Relaxed surfaces of HfIrSb (F-43m)

Miller indices refer to the conventional cell with roughly a = 6.3 Å. A slab's termination, or an adsorbate's site, needn't be the most stable one. Unless it was free, the lattice is the bulk crystal's, which may come from another functional.

A (110) slab (7 Hf, 7 Ir and 7 Sb atoms), relaxed in r2SCAN+rVV10:
21
Lattice="4.438 0 0 0 6.2763 0 0 0 28.3141" pbc="T T F"
Sb 0 3.261 7.277
Hf 0 0.036 7.591
Ir 2.219 1.542 7.665
Hf 2.219 3.106 9.666
Ir 0 4.734 9.728
Sb 2.219 6.23 9.747
Ir 2.219 1.548 11.939
Sb 0 3.121 11.927
Hf 0 6.263 11.943
Hf 2.219 3.12 14.157
Ir 0 4.69 14.157
Sb 2.219 6.257 14.157
Ir 2.219 1.548 16.375
Sb 0 3.121 16.387
Hf 0 6.263 16.371
Hf 2.219 3.106 18.648
Ir 0 4.734 18.586
Sb 2.219 6.23 18.567
Ir 2.219 1.542 20.649
Hf 0 0.036 20.723
Sb 0 3.261 21.037

A (331) slab (10 Hf, 10 Ir and 10 Sb atoms), relaxed in r2SCAN+rVV10 with the first 12 atoms held:
30
Lattice="4.438 0 0 2.219 9.6724 0 0 0 28.6789" pbc="T T F"
Sb 4.438 4.073 11.82
Ir 2.219 2.545 12.18
Hf 4.438 1.018 12.54
Sb 2.219 7.636 13.26
Ir 4.438 6.109 13.62
Hf 2.219 4.582 13.979
Sb 2.219 1.527 14.699
Ir 0 0 15.059
Hf 4.438 8.145 15.419
Sb 4.438 5.091 16.139
Ir 2.219 3.564 16.499
Hf 4.438 2.036 16.859
Sb 4.438 2.922 7.568
Ir 2.219 1.49 8.044
Hf 2.219 9.605 8.31
Sb 2.219 6.643 8.765
Ir 4.438 5.041 9.317
Hf 2.219 3.577 9.629
Sb 2.219 0.469 10.447
Ir 2.219 8.663 10.745
Hf 4.438 7.076 11.046
Sb 2.219 8.655 17.601
Ir 4.438 7.167 17.93
Hf 2.219 5.604 18.321
Sb 2.219 2.473 18.982
Ir 4.438 1.013 19.39
Hf 4.438 9.127 19.779
Ir 2.219 4.514 20.623
Sb 4.438 6.242 20.644
Hf 4.438 3.11 21.009

A (100) slab (10 Hf, 10 Ir and 10 Sb atoms), relaxed in r2SCAN+rVV10:
30
Lattice="6.2763 0 0 0 6.2763 0 0 0 30.6908" pbc="T T F"
Ir 1.569 4.707 7.871
Sb 3.273 0.135 8.909
Sb 6.141 3.003 8.909
Hf 3.1 3.176 9.144
Hf 0.038 6.238 9.144
Ir 1.569 1.569 10.673
Ir 4.707 4.707 10.673
Hf 3.138 0 12.177
Sb 6.275 0.001 12.228
Hf 0 3.138 12.177
Sb 3.14 3.137 12.228
Ir 4.707 1.569 13.77
Ir 1.569 4.707 13.773
Hf 0.002 0 15.345
Sb 3.139 0 15.345
Hf 3.137 3.138 15.345
Sb 6.276 3.138 15.345
Ir 1.569 1.569 16.917
Ir 4.707 4.707 16.92
Hf 3.138 0 18.514
Hf 0 3.138 18.514
Sb 3.14 3.14 18.463
Sb 6.275 6.275 18.463
Ir 4.707 1.569 20.018
Ir 1.569 4.707 20.018
Hf 0.038 0.038 21.547
Hf 3.1 3.1 21.547
Sb 6.141 3.273 21.782
Sb 3.273 6.141 21.782
Ir 1.569 1.569 22.82

A (110) slab (10 Hf, 10 Ir and 10 Sb atoms), relaxed in r2SCAN+rVV10 with the first 6 atoms held:
30
Lattice="4.438 0 0 0 6.2763 0 0 0 34.9711" pbc="T T F"
Hf 0 0 16.376
Ir 2.219 1.569 16.376
Sb 0 3.138 16.376
Sb 2.219 0 18.595
Hf 2.219 3.138 18.595
Ir 0 4.707 18.595
Sb 0 3.281 7.273
Hf 0 0.057 7.59
Ir 2.219 1.563 7.662
Hf 2.219 3.126 9.663
Ir 0 4.755 9.726
Sb 2.219 6.251 9.745
Hf 0 0.007 11.941
Ir 2.219 1.568 11.937
Sb 0 3.143 11.924
Sb 2.219 0 14.157
Hf 2.219 3.139 14.151
Ir 0 4.709 14.158
Hf 0 0.001 20.82
Ir 2.219 1.571 20.813
Sb 0 3.138 20.814
Sb 2.219 0.004 23.047
Hf 2.219 3.146 23.03
Ir 0 4.706 23.034
Ir 2.219 1.617 25.245
Sb 0 3.112 25.226
Hf 0 6.264 25.308
Ir 0 4.702 27.309
Hf 2.219 3.195 27.381
Sb 2.219 0.143 27.698
